Relaxed structures from a DFT study of interstitial He at the intrinsic stacking fault on (111) in GaAs (F-43m)

They can include metastable forms, forms that only their symmetry keeps from distorting, and reference structures, such as a clean host or a free molecule. Many lattices were held, and may come from another functional. Learned potentials proposed many of the starting structures, and made any amorphous part.

A periodic cell with the fault and a point defect at one site (96 As, 96 Ga and 1 He atoms), relaxed in r2SCAN:
193
Lattice="12.0318 -6.9465 0 0 13.8931 0 0 0 26.2312" pbc="T T T"
As 6.015 -3.472 2.438
As 10.026 -3.473 2.439
As 4.009 0 2.438
As 8.021 0 2.44
As 2.004 3.473 2.439
As 6.015 3.474 2.439
As 10.025 3.473 2.439
As 0 6.946 2.437
As 4.009 6.947 2.44
As 8.019 6.947 2.439
As 12.029 6.946 2.442
As 2.004 10.419 2.437
Ga 8.02 -4.63 3.255
Ga 2.004 -1.159 3.256
Ga 6.015 -1.157 3.256
Ga 10.027 -1.157 3.256
Ga -0.001 2.316 3.257
Ga 4.01 2.315 3.256
Ga 8.02 2.316 3.257
Ga 2.004 5.789 3.256
Ga 6.015 5.789 3.257
Ga 10.024 5.788 3.257
Ga 0 9.262 3.255
Ga 4.01 9.263 3.256
As 8.02 -4.63 5.711
As 2.004 -1.157 5.711
As 6.014 -1.156 5.712
As 10.025 -1.157 5.712
As 0 2.316 5.712
As 4.01 2.317 5.712
As 8.02 2.317 5.712
As 2.004 5.789 5.712
As 6.015 5.789 5.713
As 10.024 5.789 5.712
As -0.001 9.263 5.71
As 4.009 9.263 5.712
Ga 10.025 -5.788 6.528
Ga 4.01 -2.314 6.53
Ga 8.02 -2.314 6.528
Ga 2.005 1.159 6.529
Ga 6.015 1.159 6.531
Ga 10.026 1.159 6.528
Ga -0.001 4.631 6.53
Ga 4.01 4.632 6.531
Ga 8.02 4.632 6.531
Ga 2.004 8.105 6.528
Ga 6.015 8.106 6.528
Ga -0.001 11.578 6.528
As 10.025 -5.787 8.982
As 4.009 -2.314 8.984
As 8.02 -2.314 8.982
As 2.005 1.159 8.984
As 6.016 1.159 8.985
As 10.025 1.159 8.982
As -0.001 4.631 8.984
As 4.01 4.633 8.985
As 8.021 4.632 8.986
As 2.005 8.105 8.982
As 6.016 8.105 8.982
As 0 11.577 8.981
Ga 12.03 -6.946 9.801
Ga 6.016 -3.473 9.802
Ga 10.025 -3.472 9.807
Ga 4.01 0.001 9.809
Ga 8.022 0.001 9.807
Ga 2.005 3.475 9.809
Ga 6.016 3.475 9.808
Ga 10.028 3.474 9.807
Ga -0.001 6.948 9.802
Ga 4.011 6.949 9.808
Ga 8.021 6.949 9.807
Ga 2.004 10.42 9.807
As 6.017 -3.474 12.27
As 10.023 -3.474 12.273
As 4.01 0.001 12.276
As 8.023 -0.001 12.273
As 2.005 3.472 12.277
As 6.015 3.473 12.277
As 10.028 3.472 12.274
As -0.001 6.949 12.27
As 4.01 6.95 12.274
As 8.02 6.949 12.274
As 12.028 6.945 12.268
As 2.002 10.418 12.273
Ga 10.026 -5.79 13.1
Ga 8.019 -2.316 13.101
Ga 12.028 -2.315 13.09
Ga 1.998 1.154 13.1
Ga 6.019 1.155 13.102
Ga 10.026 1.157 13.101
Ga 4.009 4.636 13.103
Ga 8.023 4.632 13.093
Ga 2.003 8.103 13.101
Ga 6.015 8.105 13.101
Ga -0.001 11.578 13.1
Ga 4.009 11.574 13.09
As 10.027 -5.786 15.568
As 8.017 -2.315 15.569
As 12.005 -2.301 15.558
As 1.999 1.155 15.563
As 6.02 1.154 15.565
As 10.024 1.161 15.569
As 4.009 4.638 15.566
As 8.046 4.646 15.559
As 2.003 8.101 15.569
As 6.017 8.101 15.569
As 4.009 11.548 15.558
As 0.003 11.578 15.568
Ga 10.017 -3.474 16.392
Ga 0 0.001 16.387
Ga 4.011 -0.045 16.375
Ga 8.02 0.001 16.39
Ga 12.028 0.008 16.392
Ga 1.965 3.496 16.375
Ga 6.055 3.496 16.377
Ga 10.036 3.473 16.393
Ga 4.01 6.947 16.39
Ga 8.025 6.955 16.395
Ga 2 10.413 16.393
Ga 6.021 10.413 16.392
He 4.013 2.318 17.211
As 10.023 -3.472 18.847
As 0.001 0.001 18.844
As 8.017 0.002 18.846
As 12.028 0 18.846
As 10.027 3.475 18.848
As 4.009 6.942 18.846
As 8.023 6.948 18.849
As 2.004 10.416 18.847
As 6.014 10.417 18.846
As 4.009 -0.008 18.851
As 1.997 3.477 18.852
As 6.022 3.476 18.852
Ga 8.02 -4.63 19.665
Ga 12.029 -4.629 19.666
Ga 6.014 -1.161 19.666
Ga 10.022 -1.156 19.664
Ga 4.01 2.316 19.71
Ga 8.022 2.319 19.667
Ga 12.03 2.315 19.665
Ga 2.001 5.789 19.666
Ga 6.019 5.788 19.667
Ga 10.03 5.791 19.664
Ga 4.01 9.258 19.664
Ga 2.005 12.732 19.666
As 8.02 -4.631 22.122
As 12.028 -4.632 22.123
As 6.015 -1.159 22.122
As 10.025 -1.159 22.121
As 8.021 2.315 22.123
As 12.03 2.316 22.122
As 2.004 5.79 22.123
As 6.015 5.79 22.124
As 10.024 5.788 22.121
As 4.009 9.262 22.12
As 2.002 12.734 22.122
As 4.009 2.315 22.153
Ga 4.009 -2.315 22.939
Ga 8.021 -2.316 22.94
Ga 1.997 1.154 22.948
Ga 6.022 1.154 22.947
Ga 10.027 1.157 22.941
Ga -0.001 4.631 22.94
Ga 4.01 4.639 22.948
Ga 8.02 4.631 22.94
Ga 12.029 4.631 22.941
Ga 2.004 8.106 22.94
Ga 6.015 8.106 22.941
Ga 10.024 8.103 22.941
As 8.02 -2.316 25.396
As 12.03 -2.316 25.396
As 2 1.155 25.401
As 6.016 1.156 25.401
As 10.026 1.156 25.396
As 4.009 4.632 25.402
As 8.02 4.631 25.396
As 12.029 4.631 25.397
As 2.004 8.104 25.396
As 6.014 8.105 25.397
As 10.024 8.103 25.397
As 4.009 11.577 25.395
Ga 6.015 -3.473 26.214
Ga 10.025 -3.474 26.214
Ga 4.008 -0.002 26.214
Ga 8.022 -0.001 26.216
Ga 2.003 3.473 26.214
Ga 6.016 3.473 26.216
Ga 10.025 3.472 26.214
Ga 0 6.946 26.214
Ga 4.009 6.948 26.216
Ga 8.019 6.946 26.214
Ga 12.028 6.944 26.219
Ga 2.004 10.42 26.213

A periodic cell with the fault and a point defect at one site (96 As, 96 Ga and 1 He atoms), relaxed in r2SCAN:
193
Lattice="12.0318 -6.9465 0 0 13.8931 0 0 0 26.2312" pbc="T T T"
Ga 4.011 0 0.031
As 10.026 -3.474 2.437
As 8.022 -0.001 2.44
As 2.005 3.474 2.44
As 6.016 3.475 2.441
As 10.025 3.473 2.437
As -0.001 6.946 2.439
As 4.01 6.946 2.439
As 8.021 6.947 2.438
As 12.029 6.946 2.44
As 2.003 10.418 2.44
As 6.016 10.418 2.441
As 4.009 0 2.471
Ga 8.022 -4.631 3.258
Ga 6.022 -1.162 3.264
Ga 10.027 -1.159 3.257
Ga 0 2.315 3.257
Ga 4.011 2.323 3.265
Ga 8.021 2.315 3.257
Ga 12.03 2.315 3.258
Ga 2.005 5.79 3.257
Ga 6.016 5.791 3.258
Ga 10.025 5.787 3.258
Ga 4.01 9.262 3.257
Ga 1.997 12.731 3.265
As 8.02 -4.632 5.714
As 12.03 -4.632 5.713
As 6.016 -1.16 5.718
As 10.026 -1.159 5.713
As 4.01 2.318 5.719
As 8.02 2.315 5.713
As 12.029 2.315 5.714
As 2.004 5.789 5.714
As 6.014 5.789 5.714
As 10.024 5.788 5.714
As 4.009 9.261 5.713
As 2.001 12.734 5.718
Ga 8.023 -2.317 6.533
Ga 2.004 1.158 6.532
Ga 6.016 1.157 6.531
Ga 10.025 1.157 6.531
Ga -0.001 4.63 6.531
Ga 4.009 4.634 6.534
Ga 8.02 4.631 6.531
Ga 12.028 4.629 6.534
Ga 2.004 8.105 6.531
Ga 6.015 8.104 6.531
Ga 10.025 8.103 6.532
Ga 4.009 11.577 6.532
As 8.021 -2.317 8.987
As 2.004 1.157 8.986
As 6.015 1.157 8.985
As 10.025 1.156 8.985
As -0.001 4.629 8.985
As 4.009 4.631 8.987
As 8.02 4.63 8.985
As 12.03 4.629 8.988
As 2.004 8.104 8.985
As 6.015 8.103 8.986
As 10.025 8.103 8.986
As 4.009 11.577 8.986
Ga 10.027 -3.475 9.81
Ga -0.001 -0.001 9.807
Ga 4.01 0 9.809
Ga 8.02 -0.001 9.809
Ga 2.005 3.473 9.81
Ga 6.016 3.472 9.807
Ga 10.025 3.472 9.81
Ga -0.001 6.945 9.806
Ga 4.009 6.946 9.81
Ga 8.02 6.945 9.809
Ga 2.005 10.419 9.81
Ga 6.015 10.419 9.807
As 10.026 -3.475 12.277
As 4.01 -0.002 12.276
As 8.02 -0.002 12.276
As 2.005 3.471 12.277
As 6.015 3.471 12.274
As 10.025 3.471 12.277
As -0.001 6.944 12.274
As 4.009 6.945 12.277
As 8.021 6.945 12.276
As 2.005 10.418 12.277
As 6.014 10.417 12.274
As 0 13.891 12.275
Ga 8.019 -2.318 13.1
Ga 2.004 1.155 13.103
Ga 6.015 1.156 13.102
Ga 10.026 1.155 13.101
Ga -0.001 4.629 13.102
Ga 4.01 4.629 13.101
Ga 8.02 4.629 13.102
Ga 2.003 8.102 13.102
Ga 6.015 8.103 13.102
Ga 10.026 8.102 13.102
Ga -0.001 11.575 13.101
Ga 4.01 11.576 13.102
As 10.027 -5.789 15.569
As 4.011 -2.315 15.569
As 8.02 -2.315 15.567
As 2.007 1.157 15.57
As 6.016 1.157 15.569
As 10.028 1.158 15.568
As 0 4.631 15.569
As 4.011 4.629 15.568
As 8.022 4.631 15.569
As 2.006 8.103 15.569
As 6.016 8.103 15.569
As 0.002 11.578 15.568
Ga 6.016 -3.474 16.387
Ga 10.025 -3.472 16.388
Ga 0 0 16.388
Ga 4.012 0 16.393
Ga 8.023 0 16.388
Ga 2.006 3.473 16.389
Ga 6.018 3.473 16.388
Ga 10.029 3.474 16.388
Ga 0.001 6.946 16.389
Ga 4.011 6.944 16.388
Ga 8.022 6.946 16.39
Ga 2.007 10.419 16.389
As 6.016 -3.474 18.842
As 10.022 -3.471 18.842
As -0.001 0 18.843
As 4.011 0 18.848
As 8.022 0 18.842
As 2.005 3.474 18.843
As 6.018 3.474 18.842
As 10.031 3.476 18.842
As 0 6.946 18.844
As 4.01 6.942 18.842
As 8.021 6.947 18.845
As 2.005 10.419 18.843
Ga 8.02 -4.631 19.663
Ga 12.028 -4.629 19.653
Ga 6.019 -1.159 19.663
Ga 10.027 -1.156 19.663
Ga 4.012 2.319 19.663
Ga 8.026 2.318 19.653
Ga 2.004 5.788 19.663
Ga 6.017 5.788 19.663
Ga 10.027 5.791 19.663
Ga 0.001 9.261 19.663
Ga 4.011 9.258 19.653
Ga 2.003 12.734 19.663
As 12.008 -4.617 22.109
As 6.022 -1.161 22.114
As 10.025 -1.155 22.119
As 4.01 2.323 22.115
As 8.046 2.329 22.109
As 2.004 5.786 22.12
As 6.017 5.786 22.12
As 10.028 5.791 22.12
As 4.01 9.234 22.109
As 0.003 9.262 22.12
As 8.018 9.262 22.119
As 2 12.732 22.115
Ga 8.021 -2.315 22.937
Ga 12.028 -2.308 22.941
Ga 1.968 1.18 22.924
Ga 6.053 1.18 22.924
Ga 10.035 1.157 22.941
Ga 4.011 4.631 22.938
Ga 8.024 4.639 22.94
Ga 2.001 8.097 22.942
Ga 6.021 8.098 22.94
Ga 10.018 8.104 22.94
Ga 4.011 11.534 22.923
Ga 0.001 11.577 22.937
He 4.012 0.001 23.758
As 10.025 -5.788 25.396
As 8.017 -2.314 25.394
As 12.029 -2.315 25.396
As 1.998 1.161 25.401
As 6.022 1.162 25.401
As 10.028 1.158 25.396
As 4.011 4.628 25.395
As 8.023 4.632 25.396
As 2.005 8.101 25.397
As 6.016 8.102 25.396
As 0.003 11.578 25.395
As 4.01 11.57 25.401
Ga 12.03 -6.945 26.216
Ga 10.022 -3.471 26.212
Ga 8.022 0.003 26.215
Ga 2.002 3.473 26.215
Ga 6.019 3.473 26.216
Ga 10.03 3.475 26.212
Ga -0.001 6.946 26.215
Ga 4.011 6.943 26.213
Ga 8.021 6.947 26.213
Ga 2.007 10.417 26.215
Ga 6.013 10.417 26.216

A periodic cell with the fault and a point defect at one site (96 As, 96 Ga and 1 He atoms), relaxed in r2SCAN:
193
Lattice="12.0318 -6.9465 0 0 13.8931 0 0 0 26.2312" pbc="T T T"
As 10.026 -3.475 2.439
As 4.008 -0.004 2.441
As 8.025 -0.005 2.447
As 2.002 3.472 2.441
As 6.016 3.472 2.442
As 10.024 3.47 2.44
As 0 6.944 2.439
As 8.019 6.945 2.439
As 12.024 6.942 2.447
As 4.01 6.951 2.447
As 2.003 10.418 2.44
As 6.015 10.419 2.438
Ga 12.029 -4.633 3.258
Ga 6.016 -1.16 3.258
Ga 10.03 -1.162 3.262
Ga 4.009 2.313 3.256
Ga 8.021 2.313 3.258
Ga 12.03 2.313 3.257
Ga 2.005 5.788 3.259
Ga 6.015 5.788 3.258
Ga 10.021 5.784 3.262
Ga 4.01 9.265 3.262
Ga 8.02 9.261 3.256
Ga 2.003 12.733 3.259
As 8.02 -4.632 5.712
As 6.016 -1.159 5.714
As 10.029 -1.16 5.716
As -0.001 2.314 5.714
As 4.009 2.315 5.712
As 8.02 2.314 5.714
As 2.005 5.788 5.714
As 6.015 5.788 5.714
As 10.024 5.787 5.716
As -0.001 9.261 5.713
As 4.01 9.264 5.716
As 2.004 12.735 5.714
Ga 4.01 -2.314 6.533
Ga 8.022 -2.316 6.531
Ga 2.005 1.157 6.531
Ga 6.015 1.157 6.53
Ga 10.026 1.157 6.531
Ga 0.002 4.629 6.533
Ga 4.011 4.63 6.531
Ga 8.02 4.63 6.532
Ga 2.005 8.104 6.531
Ga 6.016 8.104 6.531
Ga 10.025 8.103 6.531
Ga -0.001 11.576 6.532
As 10.027 -5.788 8.985
As 4.011 -2.314 8.987
As 8.023 -2.315 8.984
As 2.007 1.16 8.985
As 6.016 1.159 8.984
As 10.027 1.159 8.985
As 0.001 4.631 8.987
As 4.011 4.633 8.985
As 8.021 4.632 8.986
As 2.006 8.106 8.985
As 6.017 8.105 8.985
As 0.001 11.578 8.985
Ga 6.018 -3.472 9.805
Ga 10.028 -3.473 9.809
Ga 0.002 0.001 9.805
Ga 4.012 0.002 9.81
Ga 8.022 0.001 9.808
Ga 2.007 3.475 9.81
Ga 6.017 3.474 9.806
Ga 10.028 3.475 9.809
Ga 0.001 6.948 9.805
Ga 4.011 6.949 9.809
Ga 8.022 6.948 9.808
Ga 2.007 10.421 9.809
As 6.018 -3.472 12.273
As 10.027 -3.472 12.275
As 0.001 0.002 12.273
As 4.012 0.001 12.276
As 8.023 0.001 12.275
As 2.007 3.475 12.277
As 6.017 3.475 12.274
As 10.028 3.475 12.275
As 0.001 6.949 12.273
As 4.011 6.949 12.276
As 8.023 6.949 12.275
As 2.006 10.421 12.276
Ga 10.028 -5.788 13.101
Ga 4.012 -2.316 13.099
Ga 8.021 -2.314 13.101
Ga 2.006 1.159 13.101
Ga 6.018 1.16 13.1
Ga 10.028 1.159 13.101
Ga 0 4.634 13.099
Ga 4.012 4.633 13.101
Ga 8.022 4.633 13.099
Ga 2.005 8.105 13.101
Ga 6.017 8.106 13.101
Ga 0.001 11.58 13.101
As 10.029 -5.787 15.569
As 4.012 -2.317 15.566
As 8.022 -2.314 15.568
As 2.007 1.159 15.568
As 6.018 1.16 15.567
As 10.028 1.16 15.568
As -0.001 4.634 15.565
As 4.012 4.633 15.568
As 8.025 4.635 15.565
As 2.006 8.106 15.569
As 6.017 8.105 15.568
As 0.002 11.579 15.569
Ga 6.018 -3.473 16.388
Ga 10.028 -3.471 16.389
Ga 0.002 0.002 16.389
Ga 4.013 -0.002 16.383
Ga 8.023 0.002 16.389
Ga 2.004 3.477 16.383
Ga 6.021 3.477 16.382
Ga 10.029 3.476 16.389
Ga 0.001 6.948 16.388
Ga 4.012 6.948 16.39
Ga 8.024 6.949 16.389
Ga 2.007 10.421 16.389
As 6.016 -3.474 18.843
As 10.026 -3.473 18.844
As 0 -0.001 18.844
As 4.011 -0.006 18.836
As 8.021 0 18.844
As 2 3.476 18.836
As 6.021 3.477 18.835
As 10.027 3.474 18.844
As -0.001 6.947 18.843
As 4.011 6.947 18.845
As 8.022 6.947 18.844
As 2.005 10.419 18.844
Ga 4.011 2.316 19.626
Ga 8.021 -4.631 19.663
Ga 2.005 -1.159 19.662
Ga 6.017 -1.159 19.661
Ga 10.027 -1.158 19.663
Ga -0.001 2.315 19.661
Ga 8.022 2.316 19.661
Ga 2.004 5.79 19.661
Ga 6.017 5.79 19.661
Ga 10.027 5.789 19.664
Ga 0 9.262 19.663
Ga 4.011 9.263 19.663
As 12.027 -4.633 22.117
As 6.016 -1.163 22.118
As 10.026 -1.16 22.119
As 4.01 2.314 22.066
As 8.023 2.313 22.117
As 12.03 2.314 22.119
As 2.002 5.791 22.117
As 6.016 5.79 22.117
As 10.023 5.786 22.12
As 4.009 9.261 22.12
As 8.02 9.26 22.119
As 2.002 12.73 22.118
Ga 8.022 -2.318 22.938
Ga 1.998 1.153 22.932
Ga 6.02 1.152 22.933
Ga 10.027 1.155 22.938
Ga 0 4.628 22.938
Ga 4.009 4.636 22.933
Ga 8.018 4.628 22.939
Ga 12.028 4.628 22.938
Ga 2.004 8.105 22.938
Ga 6.014 8.105 22.938
Ga 10.024 8.101 22.938
Ga 4.009 11.577 22.939
He 4.01 2.313 24.574
As 8.025 -2.325 25.395
As 12.028 -2.316 25.395
As 1.96 1.13 25.411
As 6.055 1.13 25.412
As 10.032 1.152 25.395
As 8.02 4.628 25.396
As 12.023 4.622 25.395
As 4.008 4.677 25.412
As 2 8.11 25.395
As 6.016 8.11 25.394
As 10.016 8.1 25.394
As 4.009 11.572 25.396
Ga 6.017 -3.472 26.214
Ga 10.028 -3.48 26.214
Ga 4.008 -0.009 26.218
Ga 8.047 -0.019 26.225
Ga 1.998 3.473 26.217
Ga 6.017 3.473 26.219
Ga 10.022 3.465 26.214
Ga 0.003 6.944 26.215
Ga 8.014 6.944 26.213
Ga 12.001 6.927 26.226
Ga 4.008 6.977 26.225
Ga 2.001 10.422 26.215

A periodic cell with the fault and a point defect at one site (96 As, 96 Ga and 1 He atoms), relaxed in r2SCAN:
193
Lattice="12.0318 -6.9465 0 0 13.8931 0 0 0 26.2312" pbc="T T T"
As 6.016 -3.471 2.437
As 10.027 -3.471 2.439
As 0.002 0.003 2.436
As 4.011 0.003 2.439
As 8.02 0.003 2.437
As 2.006 3.475 2.439
As 6.015 3.475 2.438
As 10.026 3.476 2.439
As 0 6.949 2.437
As 4.011 6.948 2.437
As 8.021 6.948 2.439
As 2.006 10.422 2.438
Ga 8.021 -4.629 3.255
Ga 2.006 -1.155 3.256
Ga 6.016 -1.155 3.256
Ga 10.026 -1.154 3.253
Ga 0.001 2.318 3.256
Ga 4.011 2.318 3.26
Ga 8.021 2.318 3.256
Ga 2.006 5.791 3.256
Ga 6.016 5.79 3.256
Ga 10.029 5.793 3.253
Ga 0 9.265 3.255
Ga 4.012 9.263 3.253
As 8.021 -4.632 5.712
As 2.006 -1.157 5.713
As 6.015 -1.157 5.712
As 10.022 -1.156 5.708
As 0.002 2.315 5.712
As 4.012 2.315 5.716
As 8.02 2.316 5.712
As 2.005 5.787 5.712
As 6.015 5.788 5.712
As 10.032 5.791 5.709
As 0 9.261 5.712
As 4.011 9.256 5.709
Ga 10.028 -5.787 6.53
Ga 8.02 -2.316 6.529
Ga 12.027 -2.313 6.521
Ga 2.006 1.158 6.537
Ga 6.017 1.157 6.537
Ga 10.026 1.159 6.53
Ga 4.011 4.631 6.537
Ga 8.026 4.634 6.52
Ga 2.004 8.102 6.53
Ga 6.018 8.103 6.531
Ga 0.003 11.576 6.53
Ga 4.011 11.572 6.521
As 10.029 -5.788 8.985
As 8.018 -2.318 8.985
As 12.01 -2.306 8.974
As 2.007 1.156 8.991
As 6.016 1.156 8.991
As 10.025 1.158 8.985
As 4.011 4.628 8.991
As 8.043 4.642 8.974
As 2.003 8.098 8.985
As 6.018 8.099 8.986
As 4.01 11.55 8.974
As 0.004 11.575 8.985
Ga 10.019 -3.475 9.812
Ga 0.003 -0.002 9.806
Ga 4.012 -0.044 9.801
Ga 8.021 -0.002 9.808
Ga 12.027 0.002 9.81
Ga 1.97 3.492 9.802
Ga 6.052 3.492 9.802
Ga 10.034 3.472 9.811
Ga 4.011 6.943 9.809
Ga 8.026 6.95 9.812
Ga 2.003 10.41 9.812
Ga 6.019 10.411 9.81
He 4.011 2.313 10.928
As 10.021 -3.475 12.279
As 4.01 -0.04 12.283
As 8.021 -0.004 12.277
As 12.026 -0.001 12.278
As 1.974 3.487 12.284
As 6.046 3.488 12.284
As 10.03 3.472 12.279
As 4.009 6.944 12.277
As 8.025 6.946 12.279
As 12.03 6.942 12.275
As 2.003 10.411 12.28
As 6.016 10.411 12.278
Ga 10.028 -5.79 13.105
Ga 8.016 -2.319 13.105
Ga 12.013 -2.31 13.118
Ga 2.005 1.154 13.095
Ga 6.013 1.155 13.095
Ga 10.023 1.157 13.105
Ga 4.009 4.625 13.095
Ga 8.039 4.638 13.118
Ga 2.002 8.096 13.105
Ga 6.016 8.097 13.104
Ga 0.002 11.575 13.105
Ga 4.009 11.553 13.117
As 10.026 -5.79 15.573
As 8.018 -2.318 15.572
As 12.026 -2.316 15.581
As 2.006 1.156 15.565
As 6.015 1.156 15.565
As 10.024 1.156 15.572
As 4.01 4.628 15.565
As 8.026 4.631 15.581
As 2.003 8.1 15.573
As 6.016 8.1 15.572
As 0.001 11.575 15.573
As 4.009 11.57 15.581
Ga 10.022 -3.475 16.397
Ga 0.002 -0.001 16.389
Ga 4.01 -0.002 16.39
Ga 8.018 -0.001 16.392
Ga 12.029 0 16.396
Ga 2.005 3.471 16.39
Ga 6.015 3.471 16.388
Ga 10.029 3.47 16.397
Ga 4.01 6.942 16.391
Ga 8.022 6.947 16.397
Ga 2.003 10.415 16.397
Ga 6.016 10.415 16.395
As 0 0 18.844
As 4.009 0 18.846
As 8.018 0 18.847
As 2.003 3.473 18.846
As 6.014 3.472 18.844
As 4.009 6.945 18.846
As 6.015 10.418 18.849
As 10.023 -3.474 18.851
As 12.029 0.002 18.85
As 10.026 3.473 18.851
As 8.02 6.947 18.851
As 2.003 10.419 18.851
Ga 8.019 -4.631 19.67
Ga 2.004 -1.157 19.665
Ga 6.014 -1.158 19.664
Ga 10.024 -1.157 19.666
Ga -0.001 2.315 19.665
Ga 4.009 2.316 19.664
Ga 8.019 2.316 19.665
Ga 12.03 2.316 19.67
Ga 2.003 5.789 19.665
Ga 6.014 5.788 19.664
Ga 10.027 5.79 19.666
Ga 4.009 9.26 19.665
As 8.02 -4.629 22.125
As 2.005 -1.154 22.121
As 6.014 -1.155 22.121
As 10.024 -1.155 22.122
As -0.001 2.319 22.121
As 4.009 2.318 22.12
As 8.019 2.318 22.121
As 12.03 2.319 22.125
As 2.003 5.791 22.121
As 6.014 5.791 22.121
As 10.025 5.791 22.122
As 4.009 9.264 22.121
Ga 10.026 -5.786 22.94
Ga 4.009 -2.313 22.939
Ga 8.019 -2.312 22.94
Ga 12.03 -2.312 22.94
Ga 2.004 1.161 22.939
Ga 6.014 1.161 22.939
Ga 10.025 1.161 22.94
Ga 4.009 4.634 22.938
Ga 8.02 4.634 22.94
Ga 2.004 8.107 22.94
Ga 6.014 8.107 22.94
Ga -0.001 11.582 22.94
As 10.026 -5.784 25.396
As 4.01 -2.312 25.395
As 8.02 -2.311 25.396
As 2.005 1.162 25.395
As 6.014 1.162 25.395
As 10.026 1.162 25.396
As -0.001 4.635 25.396
As 4.01 4.634 25.395
As 8.02 4.634 25.396
As 2.005 8.108 25.396
As 6.015 8.107 25.396
As 0 11.582 25.396
Ga 6.016 -3.47 26.213
Ga 10.026 -3.469 26.214
Ga 0 0.004 26.213
Ga 4.01 0.004 26.214
Ga 8.02 0.004 26.213
Ga 2.005 3.477 26.214
Ga 6.015 3.477 26.214
Ga 10.026 3.478 26.214
Ga 4.011 6.949 26.213
Ga 0 6.951 26.213
Ga 8.021 6.95 26.214
Ga 2.005 10.424 26.213
